Relaxed structures: V3Si on GaP(110)

The contact is strained to fit the semiconductor's face, in one or more orientations, and the learned potential PET-MAD chose the terminations. DFT then relaxed each cell, with the semiconductor's middle held.

A periodic cell with two interfaces (Ga35P38Si12V48), relaxed in r2SCAN:
133
Lattice="3.8537 5.45 0 -7.7075 5.45 0 -0.7246 -1.7135 35.1765" pbc="T T T"
Ga -1.927 2.725 0
Ga 1.927 2.725 0
P -3.854 4.088 0
P 0 4.088 0
Ga -1.927 8.175 0
P -3.854 9.537 0
Ga 0 0 1.927
P -1.927 1.363 1.927
Ga -3.854 5.45 1.927
Ga 0 5.45 1.927
P -5.781 6.812 1.927
P -1.927 6.812 1.927
Ga -1.927 2.725 3.854
Ga 1.927 2.725 3.854
P -3.854 4.087 3.854
P 0 4.087 3.854
Ga -1.927 8.175 3.854
P -3.854 9.537 3.854
Ga -3.864 5.474 5.697
Ga -0.015 -0.038 5.843
P -1.882 1.4 5.837
Ga 0.032 5.477 5.781
P -5.793 6.816 5.757
P -1.95 6.807 5.797
P -3.835 3.855 7.373
Ga 1.973 2.871 7.567
P 0.059 4.211 7.766
Ga -2.03 8.165 7.758
P -3.861 9.671 7.94
Ga -1.863 2.602 8.004
Ga -3.843 5.186 9.161
P -5.733 6.624 9.335
Ga 0.689 5.889 9.446
P -1.718 6.662 9.746
Ga -0.437 0.044 10.35
P -4.103 3.189 10.858
P -0.461 4.03 10.889
V -1.95 2.18 11.043
P -4.297 7.162 10.956
V 1.088 2.287 11.277
V -5.681 4.958 11.287
V -2.638 5.11 11.338
V -0.389 6.353 12.018
V -2.242 7.767 12.027
V 1.48 4.94 12.101
V -4.236 9.099 12.248
V 0.108 0.904 12.848
V -3.686 3.699 13.049
V -4.726 6.264 13.039
V -0.953 3.557 13.072
Si -2.334 1.552 13.718
Si 1.523 2.915 13.776
Si -6.15 4.298 13.804
Si -2.275 5.702 13.8
V 2.973 4.98 14.536
V 0.14 5.017 14.554
V -3.754 7.739 14.6
V -0.868 7.681 14.588
V -0.387 2.246 15.384
V -2.315 3.595 15.428
V -4.232 4.963 15.445
V -6.163 6.348 15.43
V 1.048 6.336 16.25
V 2.042 3.619 16.25
V -1.814 6.345 16.258
V -2.785 9.056 16.26
Si -0.385 0.205 17.039
Si -0.377 4.289 17.032
Si -4.243 2.928 17.063
Si -4.229 7.024 17.064
V 1.065 2.241 17.821
V -1.826 2.25 17.822
V -5.696 4.981 17.842
V -2.796 4.965 17.831
V 1.546 4.957 18.686
V -0.393 6.337 18.679
V -2.297 7.702 18.714
V -4.234 9.066 18.699
V 0.119 0.872 19.541
V -0.909 3.552 19.498
V -4.727 6.313 19.535
V -3.758 3.605 19.553
Si -2.325 1.515 20.322
Si 1.568 2.953 20.293
Si -6.16 4.28 20.34
Si -2.334 5.639 20.324
V 0.119 4.991 21.005
V -4.793 2.177 21.106
V -3.718 7.76 21.133
V -0.883 -0.554 21.241
V -0.365 2.238 21.794
V -6.089 6.363 21.809
V -2.386 3.551 21.867
V -4.24 4.933 21.958
V -6.538 3.6 22.928
V -2.818 0.824 23
V 1.854 3.493 22.957
V -2.055 6.129 23.048
P -0.481 4.312 23.083
P -4.291 2.723 23.35
P -4.261 7.086 23.303
Ga -0.176 0.291 23.528
Ga -1.391 2.406 24.249
P 1.198 5.149 25.353
P -2.581 5.339 25.443
Ga -4.511 3.943 25.472
P -6.671 5.011 25.476
Ga -4.666 9.006 25.503
Ga -0.763 3.957 25.948
Ga -2.596 1.031 27.395
P -4.537 2.438 27.361
Ga -2.634 6.536 27.426
Ga -6.545 6.395 27.477
P -4.638 7.763 27.472
P -0.688 2.376 27.638
Ga -4.545 3.723 29.363
P -6.516 5.041 29.396
P -2.643 5.141 29.364
P 1.2 5.131 29.363
Ga -4.62 9.171 29.382
Ga -0.721 3.781 29.482
Ga -2.651 1.011 31.323
P -4.578 2.374 31.323
P -0.725 2.374 31.323
Ga -6.505 6.461 31.323
Ga -2.651 6.462 31.323
P -4.578 7.824 31.323
Ga -4.578 3.736 33.25
Ga -0.725 3.736 33.25
P -6.505 5.099 33.25
P -2.651 5.099 33.25
P 1.202 5.099 33.25
Ga -4.578 9.187 33.25
